Relaxed crystal structures

CsBa2Fe2F11 (I4/mmm), relaxed in r2SCAN+U:
{"group": "I4/mmm", "cell": {"a": 5.986, "c": 15.584}, "sites": [["Cs", "2a", 0, 0, 0], ["Ba", "4d", 0, 0.5, 0.25], ["Fe", "4e", 0, 0, 0.3761], ["F", "2b", 0, 0, 0.5], ["F", "4e", 0, 0, 0.2502], ["F", "16m", 0.2271, 0.2271, 0.3652]]}

CsCuFeF6 (C2/c), relaxed in r2SCAN+U:
{"group": "I2/a", "cell": {"a": 7.097, "b": 10.586, "c": 7.497, "beta": 91.47}, "sites": [["Cs", "4e", 0.25, 0.6343, 0], ["Cu", "4a", 0, 0, 0], ["Fe", "4d", 0.25, 0.25, 0.25], ["F", "4e", 0.25, 0.9359, 0], ["F", "4e", 0.25, 0.3094, 0], ["F", "8f", 0.0646, 0.1201, 0.1932], ["F", "8f", 0.0475, 0.1383, 0.7924]]}

MnFeF6 (P2/c), relaxed in r2SCAN+U:
{"group": "P2/c", "cell": {"a": 5.423, "b": 5.039, "c": 7.367, "beta": 93.29}, "sites": [["Mn", "2a", 0, 0, 0], ["Fe", "2b", 0.5, 0.5, 0], ["F", "2e", 0, 0.1142, 0.25], ["F", "2f", 0.5, 0.3845, 0.25], ["F", "4g", 0.3143, 0.7994, 0.0602], ["F", "4g", 0.1863, 0.2954, 0.9475]]}

LiCuFeF6 (P42nm), relaxed in r2SCAN+U:
{"group": "P4_2nm", "cell": {"a": 4.737, "c": 8.871}, "sites": [["Li", "2a", 0, 0, 0], ["Cu", "2a", 0, 0, 0.3307], ["Fe", "2a", 0, 0, 0.6693], ["F", "4c", 0.3108, 0.3108, 0.0001], ["F", "4c", 0.3123, 0.3123, 0.3287], ["F", "4c", 0.2983, 0.2983, 0.6704]]}

Li3Fe2PdF12 (I41md), relaxed in r2SCAN+U:
{"group": "I4_1md", "cell": {"a": 6.659, "c": 18.032}, "sites": [["Li", "4a", 0, 0, 0.172], ["Li", "4a", 0, 0, 0.5027], ["Li", "4a", 0, 0, 0.8332], ["Pd", "4a", 0, 0, -0.0018], ["Fe", "4a", 0, 0, 0.3293], ["Fe", "4a", 0, 0, 0.6611], ["F", "8b", 0, 0.3183, -0.0049], ["F", "8b", 0, 0.3012, 0.332], ["F", "8b", 0, 0.3038, 0.6609], ["F", "8b", 0, 0.303, 0.1692], ["F", "8b", 0, 0.304, 0.5042], ["F", "8b", 0, 0.3019, 0.8367]]}

Li3Fe2PdF12 (P21/c), relaxed in r2SCAN+U:
{"group": "P2_1/c", "cell": {"a": 16.512, "b": 4.698, "c": 5.642, "beta": 113.9}, "sites": [["Li", "2d", 0.5, 0, 0.5], ["Li", "4e", 0.1695, -0.0049, 0.5139], ["Pd", "2a", 0, 0, 0], ["Fe", "4e", 0.3349, 0.0003, 0.0083], ["F", "4e", 0.9468, 0.3121, 0.1183], ["F", "4e", 0.1149, 0.1851, 0.1596], ["F", "4e", 0.288, 0.2887, 0.1762], ["F", "4e", 0.4445, 0.1905, 0.1426], ["F", "4e", 0.6186, 0.2884, 0.16], ["F", "4e", 0.7748, 0.1879, 0.1251]]}

Li3Fe2PdF12 (Cmm2), relaxed in r2SCAN+U:
{"group": "Cmm2", "cell": {"a": 6.61, "b": 6.577, "c": 18.395}, "sites": [["Pd", "2a", 0, 0, 0], ["Li", "2a", 0, 0, 0.1573], ["Fe", "2a", 0, 0, 0.329], ["Pd", "2a", 0, 0, 0.503], ["Li", "2a", 0, 0, 0.6813], ["Li", "2a", 0, 0, 0.8307], ["Li", "2b", 0, 0.5, 0.0763], ["Fe", "2b", 0, 0.5, 0.2413], ["Li", "2b", 0, 0.5, 0.4197], ["Fe", "2b", 0, 0.5, 0.5916], ["Fe", "2b", 0, 0.5, 0.7626], ["Li", "2b", 0, 0.5, 0.9173], ["F", "4d", 0.2907, 0, 0.0006], ["F", "4d", 0.3004, 0, 0.1708], ["F", "4d", 0.2977, 0, 0.3245], ["F", "4d", 0.3184, 0, 0.5053], ["F", "4d", 0.3077, 0, 0.6696], ["F", "4d", 0.3016, 0, 0.8354], ["F", "4e", 0, 0.1957, 0.0791], ["F", "4e", 0, 0.2016, 0.2514], ["F", "4e", 0, 0.1996, 0.4049], ["F", "4e", 0, 0.2082, 0.5907], ["F", "4e", 0, 0.2115, 0.7517], ["F", "4e", 0, 0.1938, 0.9233]]}
